Monoclinic Ba2Mg4PdPt from first principles

This crystal was modelled from BaMg2Pt (Cmcm; itself a constructed crystal) by making a 1 + 1 superlattice of Pt and Co (001) planes (on the ordered crystal's own axes), then rearranging the Co and Pt atoms into a pattern of space group Pm, then replacing Co by Pd.

Method
The DFT code relaxed the cell in PBEsol, with the DFT code's soft PAW datasets, plane waves to 420 eV, Gaussian smearing of 0.1 eV. That geometry also served for the hybrid HSE06. A copy was also relaxed with the machine-learned potential MACE-MPA-0.

Computing times, on virtual CPUs of a shared AMD EPYC server
Method | k-points | One run
PBEsol | 4×4×4 | 2.3 min on 6 CPUs
r2SCAN | 4×4×4 | 1.8 min on 6 CPUs
HSE06 | 4×4×4 | 4.1 min on 16 CPUs
HSEsol | 4×4×4 | 3.5 min on 16 CPUs
MACE-MPA-0 | n/a | under 1 s on 1 CPU
One run is the wall time to compute the 24-atom cell from scratch, at fixed geometry with those k-points, plus any analysis of its bands, orbitals and charges, which differs between methods.

HSE06 tends to make a metal's bands too wide and its moments too large, so a GGA is often nearer to measurement. The density of states is a broadened average over interpolated bands, and can be 20% or more from the value at the Fermi level itself.

Structure
Monoclinic, Pm (No. 6), with a = 8.765 Å, b = 8.170 Å, c = 8.766 Å, β = 97.9°
Mg 2c (0.327, 0.311, 0.329), 2c (0.660, 0.309, 0.993), 2c (0.994, 0.310, 0.659), 2c (0.336, 0.189, 0.001), 2c (0.668, 0.188, 0.668), 2c (0.002, 0.190, 0.337)
Ba 1b (0.050, 1/2, 0.053), 1b (0.381, 1/2, 0.714), 1b (0.718, 1/2, 0.382), 1a (0.615, 0, 0.279), 1a (0.944, 0, 0.944), 1a (0.279, 0, 0.616)
Pd 1b (0.441, 1/2, 0.108), 1b (0.774, 1/2, 0.774), 1a (0.221, 0, 0.221)
Pt 1b (0.106, 1/2, 0.439), 1a (0.556, 0, 0.889), 1a (0.890, 0, 0.557)

Properties
Formation energy (eV/atom): PBEsol gives −0.493, MACE-MPA-0 gives −0.513
Volume per atom (Å³): PBEsol gives 25.90, MACE-MPA-0 gives 27.51
Density of states within 0.4 eV of E_F (states/eV per atom): PBEsol gives 0.54, HSE06 gives 0.46

It has no band gap in PBEsol. It has none in HSE06 or HSEsol either.